Relaxed structures: P63/mmc BN(0001) on R-3 ZnPtF6(12-32)

12 cells of BN(0001) on 1 of ZnPtF6(12-32), with [11-20] along [2-201]; the film is strained by −2.4% and −4.2% in the plane and −1.8% along its normal. The learned potential PET-MAD placed the film on the substrate, for up to three pairs of terminations. DFT then relaxed up to 6 Å on each side of the interface, with the rest of the substrate held and the rest of the film rigid, and the same atoms of each slab alone.

The interface (72 B, 72 F, 72 N, 12 Pt and 12 Zn atoms), relaxed in r2SCAN+rVV10:
240
Lattice="7.2705 0 0 2.5745 8.372 0 0 0 51.2" pbc="T T F"
F 2.331 7.39 6.546
F 2.736 4.718 6.602
F 7.511 5.755 7.219
Pt 2.107 6.01 7.813
F 6.152 8.159 7.977
F 3.193 2.418 8.201
Zn 5.889 6.264 8.177
F 3.979 6.233 8.404
F 1.095 0.754 8.672
F 8.678 7.393 9.086
F 1.829 4.603 9.19
Pt 2.902 0.978 9.383
Zn 6.599 0.844 9.544
F 6.859 2.808 9.681
F 6.596 5.555 9.805
F 4.714 1.176 10.072
F 4.438 3.971 10.222
F 5.226 7.774 10.602
F 2.221 2.171 10.742
Zn 2.564 4.138 10.973
Pt 6.207 4.087 11.022
F 7.309 0.449 11.333
F 2.948 6.084 11.29
F 7.986 4.261 11.788
F 7.715 7.165 11.798
F 5.839 2.632 12.247
F 5.538 5.394 12.291
Zn 5.843 7.381 12.518
Pt 9.496 7.365 12.567
F 3.641 0.949 12.842
F 3.278 3.695 12.832
F 1.143 2.036 13.344
F 4.006 7.583 13.307
F 6.203 0.299 13.809
F 1.871 5.924 13.819
Pt 2.928 2.256 14.104
Zn 6.563 2.256 14.104
F 6.923 4.215 14.399
F 6.56 6.961 14.389
F 4.713 2.477 14.864
F 4.425 5.302 14.901
F 2.578 0.818 15.377
F 2.215 3.564 15.367
Zn 2.575 5.522 15.662
Pt 6.21 5.522 15.662
F 7.267 1.855 15.946
F 2.934 7.48 15.957
F 7.995 5.743 16.422
F 5.132 0.195 16.459
F 5.86 4.083 16.934
F 5.496 6.83 16.924
Zn 3.282 0.416 17.219
Pt 6.917 0.416 17.219
F 3.641 2.374 17.514
F 3.278 5.12 17.504
F 1.431 0.636 17.979
F 1.143 3.461 18.016
F 6.203 1.724 18.481
F 9.141 7.349 18.492
Pt 2.928 3.681 18.776
Zn 6.563 3.681 18.776
F 3.985 0.014 19.061
F 6.923 5.639 19.071
F 4.713 3.902 19.537
F 4.425 6.727 19.574
F 2.578 2.243 20.049
F 2.215 4.989 20.039
Pt 6.207 6.943 20.307
Zn 2.594 6.921 20.374
F 0.344 0.524 20.587
F 7.299 3.3 20.619
F 5.171 1.666 21.083
F 7.99 7.139 21.06
F 5.83 5.485 21.535
F 5.495 8.233 21.573
Pt 6.948 1.842 21.85
Zn 3.315 1.81 21.884
F 3.65 3.767 22.145
F 3.195 6.486 22.266
F 1.444 1.965 22.65
F 8.451 4.69 22.884
F 6.581 0.387 23.088
F 6.291 3.131 23.17
Zn 6.568 5.092 23.324
Pt 3 4.943 23.532
F 7.147 6.926 23.604
F 4.054 1.394 23.654
F 4.817 5.177 24.203
F 4.497 8.009 24.279
Zn 2.619 8.023 24.705
F 2.766 3.533 24.766
Pt 6.365 8.236 24.885
F 2.366 6.136 24.957
F 5.63 0.13 25.572
F 6.165 6.711 25.997
F 3.045 1.085 26.117
N 1.62 5.022 27.982
N 7.647 2.889 28.127
B 1.597 3.604 28.075
N 4.056 5.019 28.078
B 2.844 5.719 28.116
B 4.017 3.609 28.173
B 6.436 3.598 28.158
N 6.471 5.005 28.202
N 2.799 2.905 28.265
N 5.218 2.896 28.278
B 5.266 5.712 28.328
B 7.692 5.712 28.251
N 2.879 7.115 28.339
B 7.618 1.527 28.494
B 2.773 1.532 28.608
B 5.184 1.525 28.609
N 7.725 7.082 28.605
B 4.094 7.797 28.618
B 8.941 7.798 28.572
N 1.547 0.834 28.701
N 6.401 0.832 28.678
N 5.292 7.075 28.706
N 3.973 0.834 28.849
B 6.516 7.788 28.777
B 1.608 4.719 31.448
N 1.577 3.311 31.5
N 6.422 3.311 31.54
B 4.032 4.72 31.487
B 6.454 4.717 31.506
N 2.826 5.431 31.453
N 7.672 5.426 31.51
N 3.999 3.315 31.56
N 5.249 5.423 31.553
B 2.78 2.62 31.689
B 5.205 2.621 31.715
B 7.63 2.619 31.672
B 2.857 6.809 31.744
B 5.282 6.808 31.797
B 7.703 6.807 31.779
N 4.073 7.501 31.914
N 8.922 7.502 31.9
B 1.532 0.535 31.977
B 3.956 0.536 32.011
B 6.38 0.535 31.981
N 2.748 1.244 31.984
N 5.174 1.244 31.998
N 7.598 1.242 31.951
N 6.5 7.5 31.955
N 1.557 0.588 35.078
N 3.98 0.588 35.078
N 6.404 0.588 35.078
B 2.774 1.284 35.077
B 5.198 1.284 35.077
B 7.621 1.284 35.077
N 2.806 2.681 35.078
N 5.23 2.681 35.078
N 7.653 2.681 35.078
B 1.6 3.377 35.077
B 4.024 3.377 35.077
B 6.447 3.377 35.077
N 1.632 4.774 35.078
N 4.056 4.774 35.078
N 6.479 4.774 35.078
B 2.85 5.47 35.077
B 5.273 5.47 35.077
B 7.697 5.47 35.077
N 2.882 6.867 35.078
N 5.305 6.867 35.078
N 7.729 6.867 35.078
B 4.099 7.563 35.077
B 6.523 7.563 35.077
B 8.946 7.563 35.077
B 1.557 0.587 38.254
B 3.98 0.587 38.254
B 6.404 0.587 38.254
N 2.774 1.284 38.255
N 5.198 1.284 38.255
N 7.621 1.284 38.255
B 2.806 2.68 38.254
B 5.23 2.68 38.254
B 7.653 2.68 38.254
N 1.6 3.377 38.255
N 4.024 3.377 38.255
N 6.447 3.377 38.255
B 1.632 4.773 38.254
B 4.056 4.773 38.254
B 6.479 4.773 38.254
N 2.85 5.47 38.255
N 5.273 5.47 38.255
N 7.697 5.47 38.255
B 2.882 6.866 38.254
B 5.305 6.866 38.254
B 7.729 6.866 38.254
N 4.099 7.563 38.255
N 6.523 7.563 38.255
N 8.946 7.563 38.255
N 1.577 0.591 41.506
N 4 0.591 41.506
N 6.424 0.591 41.506
B 2.794 1.288 41.505
B 5.218 1.288 41.505
B 7.641 1.288 41.505
N 2.826 2.684 41.506
N 5.25 2.684 41.506
N 7.673 2.684 41.506
B 1.62 3.381 41.505
B 4.044 3.381 41.505
B 6.467 3.381 41.505
N 1.652 4.777 41.506
N 4.076 4.777 41.506
N 6.499 4.777 41.506
B 2.87 5.474 41.505
B 5.293 5.474 41.505
B 7.717 5.474 41.505
N 2.902 6.87 41.506
N 5.325 6.87 41.506
N 7.749 6.87 41.506
B 4.119 7.567 41.505
B 6.543 7.567 41.505
B 8.966 7.567 41.505
B 1.537 0.58 44.779
B 3.96 0.58 44.779
B 6.384 0.58 44.779
N 2.754 1.277 44.775
N 5.178 1.277 44.775
N 7.601 1.277 44.775
B 2.786 2.673 44.779
B 5.21 2.673 44.779
B 7.633 2.673 44.779
N 1.58 3.37 44.775
N 4.004 3.37 44.775
N 6.427 3.37 44.775
B 1.613 4.766 44.779
B 4.036 4.766 44.779
B 6.46 4.766 44.779
N 2.83 5.463 44.775
N 5.253 5.463 44.775
N 7.677 5.463 44.775
B 2.862 6.859 44.779
B 5.285 6.859 44.779
B 7.709 6.859 44.779
N 4.079 7.556 44.775
N 6.503 7.556 44.775
N 8.926 7.556 44.775

The strained slab of P63/mmc BN(0001) alone (72 B and 72 N atoms), relaxed in r2SCAN+rVV10:
144
Lattice="7.2705 0 0 2.5745 8.372 0 0 0 30.24" pbc="T T F"
N 1.573 0.189 6.771
N 3.997 0.19 6.771
N 6.42 0.189 6.771
B 0.368 0.904 6.768
B 2.791 0.903 6.768
B 5.215 0.904 6.768
N 2.823 2.312 6.863
N 5.247 2.312 6.864
N 7.671 2.312 6.863
B 1.618 2.999 7.055
B 4.041 2.999 7.055
B 6.465 2.999 7.055
B 4.117 7.185 7.086
B 6.54 7.186 7.086
B 8.963 7.186 7.086
N 2.898 6.493 7.26
N 5.322 6.493 7.26
N 7.745 6.493 7.26
N 1.649 4.373 7.381
N 4.072 4.373 7.381
N 6.496 4.373 7.381
B 2.867 5.087 7.379
B 5.29 5.087 7.379
B 7.714 5.087 7.379
B 1.521 0.588 10.205
B 3.944 0.587 10.206
B 6.368 0.588 10.206
N 2.739 1.296 10.204
N 5.162 1.296 10.205
N 7.586 1.297 10.204
N 4.063 7.557 10.296
N 6.487 7.556 10.296
N 8.91 7.557 10.296
B 2.845 6.862 10.434
B 5.269 6.862 10.434
B 7.693 6.862 10.434
B 2.77 2.675 10.484
B 5.193 2.675 10.484
B 7.616 2.676 10.484
N 1.564 3.365 10.643
N 3.988 3.366 10.643
N 6.41 3.365 10.643
B 1.597 4.77 10.701
B 4.021 4.771 10.701
B 6.444 4.77 10.702
N 2.814 5.478 10.683
N 5.239 5.479 10.683
N 7.662 5.478 10.683
N 1.539 0.58 13.79
N 3.962 0.58 13.79
N 6.386 0.58 13.79
B 2.756 1.276 13.789
B 5.18 1.276 13.789
B 7.603 1.276 13.789
N 2.788 2.673 13.79
N 5.212 2.673 13.79
N 7.635 2.673 13.79
B 1.582 3.369 13.789
B 4.006 3.369 13.789
B 6.429 3.369 13.789
N 1.614 4.766 13.79
N 4.038 4.766 13.79
N 6.461 4.766 13.79
B 2.832 5.463 13.789
B 5.255 5.463 13.789
B 7.679 5.463 13.789
N 2.864 6.859 13.79
N 5.287 6.859 13.79
N 7.711 6.859 13.79
B 4.081 7.556 13.789
B 6.505 7.556 13.789
B 8.928 7.556 13.789
B 1.539 0.58 16.966
B 3.962 0.58 16.966
B 6.386 0.58 16.966
N 2.756 1.276 16.967
N 5.18 1.276 16.967
N 7.603 1.276 16.967
B 2.788 2.672 16.966
B 5.212 2.672 16.966
B 7.635 2.672 16.966
N 1.582 3.369 16.967
N 4.006 3.369 16.967
N 6.429 3.369 16.967
B 1.615 4.766 16.966
B 4.038 4.766 16.966
B 6.462 4.766 16.966
N 2.832 5.462 16.967
N 5.255 5.462 16.967
N 7.679 5.462 16.967
B 2.864 6.859 16.966
B 5.287 6.859 16.966
B 7.711 6.859 16.966
N 4.081 7.555 16.967
N 6.505 7.555 16.967
N 8.928 7.555 16.967
N 1.559 0.584 20.218
N 3.982 0.584 20.218
N 6.406 0.584 20.218
B 2.776 1.28 20.218
B 5.2 1.28 20.218
B 7.623 1.28 20.218
N 2.808 2.677 20.218
N 5.232 2.677 20.218
N 7.655 2.677 20.218
B 1.602 3.373 20.218
B 4.026 3.373 20.218
B 6.449 3.373 20.218
N 1.635 4.77 20.218
N 4.058 4.77 20.218
N 6.481 4.77 20.218
B 2.852 5.466 20.218
B 5.275 5.466 20.218
B 7.699 5.466 20.218
N 2.884 6.863 20.218
N 5.308 6.863 20.218
N 7.731 6.863 20.218
B 4.101 7.559 20.218
B 6.525 7.559 20.218
B 8.948 7.559 20.218
B 1.519 0.572 23.491
B 3.943 0.572 23.491
B 6.366 0.572 23.491
N 2.736 1.269 23.487
N 5.16 1.269 23.487
N 7.583 1.269 23.487
B 2.769 2.665 23.491
B 5.192 2.665 23.491
B 7.616 2.665 23.491
N 1.562 3.362 23.487
N 3.986 3.362 23.487
N 6.409 3.362 23.487
B 1.595 4.758 23.491
B 4.018 4.758 23.491
B 6.442 4.758 23.491
N 2.812 5.455 23.487
N 5.236 5.455 23.487
N 7.659 5.455 23.487
B 2.844 6.851 23.491
B 5.268 6.851 23.491
B 7.691 6.851 23.491
N 4.061 7.548 23.487
N 6.485 7.548 23.487
N 8.909 7.548 23.487
